Relaxed structures: P63mc ZnO(11-20) on Pnma BeAl2O4(101)

2 cells of ZnO(11-20) on 1 of BeAl2O4(101), with [1-100] along [010]; the film is strained by −0.4% and −2.5% in the plane and +1.8% along its normal. The learned potential PET-MAD placed the film on the substrate, for up to three pairs of terminations. DFT then relaxed up to 6 Å on each side of the interface, with the rest of the substrate held and the rest of the film rigid, and the same atoms of each slab alone.

The strained slab of P63mc ZnO(11-20) alone (56 O and 56 Zn atoms), relaxed in r2SCAN+rVV10:
112
Lattice="5.4603 0 0 0 10.3644 0 0 0 34.56" pbc="T T F"
O 4.039 2.337 6.586
O 2.065 4.927 6.587
O 4.039 7.518 6.585
O 2.065 10.109 6.587
Zn 2.355 1.562 6.833
Zn 3.751 4.153 6.828
Zn 2.354 6.744 6.833
Zn 3.752 9.335 6.827
Zn 4.903 1.71 8.199
Zn 1.201 4.301 8.2
Zn 4.903 6.892 8.199
Zn 1.201 9.483 8.2
O 1.288 2.339 8.253
O 4.816 4.929 8.251
O 1.287 7.521 8.253
O 4.816 10.111 8.251
Zn 2.147 1.7 9.907
O 4.007 2.324 9.871
Zn 3.958 4.292 9.906
O 2.098 4.914 9.871
Zn 2.147 6.882 9.906
O 4.007 7.506 9.871
Zn 3.958 9.474 9.906
O 2.098 10.096 9.871
Zn 4.86 1.707 11.519
O 1.26 2.33 11.529
Zn 1.244 4.299 11.521
O 4.845 4.92 11.529
Zn 4.86 6.89 11.519
O 1.26 7.512 11.529
Zn 1.244 9.481 11.521
O 4.845 10.102 11.529
Zn 2.126 1.704 13.163
O 3.989 2.325 13.162
Zn 3.976 4.296 13.165
O 2.117 4.913 13.165
Zn 2.126 6.887 13.163
O 3.989 7.507 13.162
Zn 3.976 9.478 13.165
O 2.117 10.096 13.165
Zn 4.856 1.704 14.809
O 1.259 2.325 14.807
Zn 1.246 4.296 14.81
O 4.847 4.913 14.81
Zn 4.856 6.887 14.809
O 1.259 7.507 14.807
Zn 1.246 9.478 14.81
O 4.847 10.096 14.81
Zn 2.126 1.704 16.454
O 3.989 2.325 16.453
Zn 3.976 4.296 16.456
O 2.117 4.913 16.456
Zn 2.126 6.887 16.454
O 3.989 7.507 16.453
Zn 3.976 9.478 16.456
O 2.117 10.096 16.456
Zn 4.856 1.704 18.099
O 1.259 2.325 18.098
Zn 1.246 4.296 18.101
O 4.847 4.913 18.101
Zn 4.856 6.887 18.099
O 1.259 7.507 18.098
Zn 1.246 9.478 18.101
O 4.847 10.096 18.101
Zn 2.126 1.704 19.745
O 3.989 2.325 19.744
Zn 3.976 4.296 19.747
O 2.117 4.913 19.747
Zn 2.126 6.887 19.745
O 3.989 7.507 19.744
Zn 3.976 9.478 19.747
O 2.117 10.096 19.747
Zn 4.856 1.704 21.39
O 1.259 2.325 21.389
Zn 1.246 4.296 21.392
O 4.847 4.913 21.392
Zn 4.856 6.887 21.39
O 1.259 7.507 21.389
Zn 1.246 9.478 21.392
O 4.847 10.096 21.392
Zn 2.126 1.704 23.035
O 3.989 2.325 23.035
Zn 3.976 4.296 23.037
O 2.117 4.913 23.038
Zn 2.126 6.887 23.035
O 3.989 7.507 23.035
Zn 3.976 9.478 23.037
O 2.117 10.096 23.038
Zn 4.876 1.693 24.654
O 1.276 2.316 24.688
Zn 1.228 4.284 24.657
O 4.829 4.907 24.69
Zn 4.876 6.875 24.654
O 1.276 7.498 24.688
Zn 1.228 9.466 24.657
O 4.829 10.089 24.69
O 4.015 2.331 26.308
O 2.086 4.922 26.311
O 4.015 7.513 26.308
O 2.086 10.104 26.311
Zn 2.171 1.702 26.359
Zn 3.931 4.293 26.36
Zn 2.171 6.884 26.359
Zn 3.931 9.476 26.36
Zn 5.083 1.554 27.728
Zn 1.021 4.146 27.734
Zn 5.083 6.736 27.728
Zn 1.021 9.328 27.734
O 1.309 2.328 27.975
O 4.796 4.919 27.973
O 1.309 7.51 27.975
O 4.796 10.101 27.973
